Relaxed structures: In0.3125Ga0.6875As/Al0.0625Ga0.9375As0.75Sb0.25 on GaAs(001)

Each layer is strained to the substrate's lattice, and an alloy is one quasirandom cell.

Bulk Al0.0625Ga0.9375As0.75Sb0.25, strained in its (001) plane (1 Al, 12 As, 15 Ga and 4 Sb atoms), relaxed in r2SCAN+rVV10:
32
Lattice="7.9917 0 0 0 7.9917 0 0 0 11.7387" pbc="T T T"
Ga 4.099 3.995 0.679
Ga 4.02 0.006 0.762
Ga 7.881 3.901 0.75
Al 7.981 0.096 0.853
As 2.02 0.019 2.236
As 5.979 0.016 2.23
Sb 2.01 3.984 2.217
As 5.972 3.978 2.225
Ga 5.976 1.996 3.649
Ga 5.99 5.995 3.622
Ga 1.996 6.078 3.743
Ga 2.013 1.92 3.766
As 4.041 1.985 5.113
As 7.945 1.983 5.112
As 4.04 6.007 5.108
As 7.941 6.011 5.107
Ga 4.094 0.013 6.524
Ga 4.076 3.983 6.506
Ga 7.902 3.998 6.525
Ga 7.887 7.991 6.548
As 5.975 0.016 8.038
As 5.974 3.978 8.032
Sb 2.01 0.015 8.053
Sb 2.009 3.977 8.051
Ga 5.922 6.003 9.421
Ga 5.983 1.983 9.505
Ga 2.106 5.989 9.63
Ga 1.994 1.998 9.702
As 4.043 1.983 11.029
As 7.932 1.969 11.027
As 4.072 6.012 11.029
Sb 7.949 6.011 11.028

A superlattice of the two layers (2 Al, 43 As, 37 Ga, 9 In and 5 Sb atoms), relaxed in r2SCAN:
96
Lattice="7.9917 0 0 0 7.9917 0 0 0 35.3735" pbc="T T T"
In 0.04 4.013 0.71
Ga 3.957 4.032 0.743
In 0.015 7.977 0.749
In 3.982 7.962 0.781
As 5.911 4.089 2.195
As 2.077 4 2.332
As 6.006 7.899 2.344
As 1.989 0.005 2.431
Ga 5.983 5.956 3.75
Ga 2.012 2.02 3.806
In 5.982 2.037 3.775
Ga 2.004 5.979 3.794
As 4.018 5.985 5.195
As 7.966 5.97 5.187
As 0.081 2.01 5.299
As 3.914 2.002 5.316
Ga 3.999 4.029 6.657
Ga 7.985 4.024 6.663
Ga 4.001 7.953 6.651
Ga 7.983 7.954 6.657
As 2 4.094 8.023
As 2.01 7.891 8.041
As 5.975 0.002 8.111
As 5.987 3.996 8.091
In 2.02 2.012 9.542
Ga 5.968 2.015 9.545
Ga 2.014 5.976 9.521
Ga 5.975 5.98 9.53
As 0.015 5.987 10.883
As 7.895 1.998 11.006
As 3.978 5.908 10.973
As 4.087 2.099 11.103
In 0.006 4.035 12.58
Ga 3.999 4.047 12.573
In 0.024 7.947 12.565
In 3.979 7.958 12.563
As 2.095 4.001 14.138
As 5.9 4.119 14.089
As 5.996 7.872 14.14
As 2.004 0.006 14.239
Ga 2.026 2.026 15.614
In 5.978 2.001 15.576
Ga 2.018 5.975 15.608
Ga 5.977 5.997 15.628
As 0.001 5.991 17.018
As 0.086 1.995 17.091
As 3.922 1.983 17.137
As 3.997 6.011 17.062
Ga 7.941 4.012 18.443
Ga 4.05 4.015 18.464
Al 0.029 7.97 18.49
Ga 3.964 7.974 18.546
As 6.002 4 19.904
As 6.009 7.984 19.894
Sb 1.992 4.023 20.008
As 1.978 7.968 19.995
Ga 6.007 1.991 21.311
Ga 5.996 5.998 21.333
Ga 1.986 1.91 21.478
Ga 1.994 6.088 21.537
As 4.054 1.979 22.781
As 7.934 1.979 22.832
As 4.06 6.008 22.843
As 7.924 6.012 22.851
Ga 4.101 0.027 24.232
Ga 4.081 3.964 24.212
Ga 7.895 3.992 24.246
Ga 7.879 0.003 24.273
As 5.972 3.973 25.747
Sb 2.012 0.019 25.762
As 5.971 0.022 25.752
Sb 2.009 3.971 25.763
Ga 5.929 6.006 27.126
Ga 5.988 1.982 27.211
Ga 2.108 5.991 27.339
Ga 1.992 1.994 27.422
As 4.055 1.981 28.724
As 7.922 1.955 28.743
As 4.082 6.014 28.726
Sb 7.945 6.02 28.748
Ga 4.114 3.993 30.101
Ga 4.039 0.009 30.192
Ga 7.862 3.893 30.188
Al 7.966 0.1 30.335
Sb 2.017 3.971 31.6
As 2.051 0.036 31.656
As 5.95 0.023 31.725
As 5.96 3.973 31.682
Ga 5.962 5.979 33.101
Ga 2.017 6.064 33.098
Ga 2.056 1.94 33.183
Ga 5.938 2.014 33.151
As 0.008 6.014 34.447
As 7.99 1.981 34.484
As 4 2.075 34.65
As 3.972 5.923 34.556
